Relaxed structures from a DFT study of the reaction HI* + Br* → HBr* + I* on Mo(110) precovered with 6.2 I per nm²

They can include metastable forms and reference structures, such as a clean host or a free molecule. Learned potentials proposed many of the starting structures, and made any amorphous part.

A slab (I7Mo64), relaxed in rev-vdW-DF2 with the first 32 atoms held:
71
Lattice="10.9074 0 0 -3.6358 10.2836 0 0 0 27.5" pbc="T T F"
Mo 0 0 6
Mo 2.727 0 6
Mo 5.454 0 6
Mo 8.181 0 6
Mo -0.909 2.571 6
Mo 1.818 2.571 6
Mo 4.545 2.571 6
Mo 7.272 2.571 6
Mo -1.818 5.142 6
Mo 0.909 5.142 6
Mo 3.636 5.142 6
Mo 6.363 5.142 6
Mo -2.727 7.713 6
Mo 0 7.713 6
Mo 2.727 7.713 6
Mo 5.454 7.713 6
Mo 0.909 1.285 8.226
Mo 3.636 1.285 8.226
Mo 6.363 1.285 8.226
Mo 9.089 1.285 8.226
Mo 0 3.856 8.226
Mo 2.727 3.856 8.226
Mo 5.454 3.856 8.226
Mo 8.181 3.856 8.226
Mo -0.909 6.427 8.226
Mo 1.818 6.427 8.226
Mo 4.545 6.427 8.226
Mo 7.272 6.427 8.226
Mo -1.818 8.998 8.226
Mo 0.909 8.998 8.226
Mo 3.636 8.998 8.226
Mo 6.363 8.998 8.226
Mo -0.913 2.589 10.441
Mo 6.367 5.125 10.443
Mo -0.004 7.72 10.433
Mo 1.824 10.278 10.433
Mo 1.82 2.561 10.45
Mo 4.536 2.569 10.481
Mo 7.266 2.569 10.482
Mo -1.813 5.144 10.481
Mo 0.917 5.142 10.479
Mo 3.633 5.151 10.45
Mo 2.701 7.714 10.453
Mo 5.465 7.725 10.454
Mo 8.175 7.715 10.466
Mo -0.884 10.281 10.454
Mo 4.55 10.282 10.465
Mo 7.261 10.271 10.455
Mo 3.719 1.238 12.595
Mo 0.888 1.316 12.607
Mo 9.145 1.27 12.588
Mo 0.027 3.81 12.596
Mo 5.429 3.905 12.591
Mo 4.565 6.397 12.607
Mo 7.216 6.449 12.593
Mo 1.739 6.472 12.596
Mo -1.81 8.948 12.559
Mo 3.626 9.046 12.551
Mo 6.366 1.328 12.668
Mo 2.724 3.859 12.734
Mo 8.18 3.86 12.739
Mo -0.911 6.383 12.656
Mo 0.906 8.997 12.731
Mo 6.361 9 12.739
I 2.33 1.973 14.931
I 3.132 5.733 14.933
I 7.887 7.921 14.929
I 4.816 10.09 14.92
I 6.413 3.048 15.016
I -0.964 4.681 15.012
I 0.905 8.985 15.431
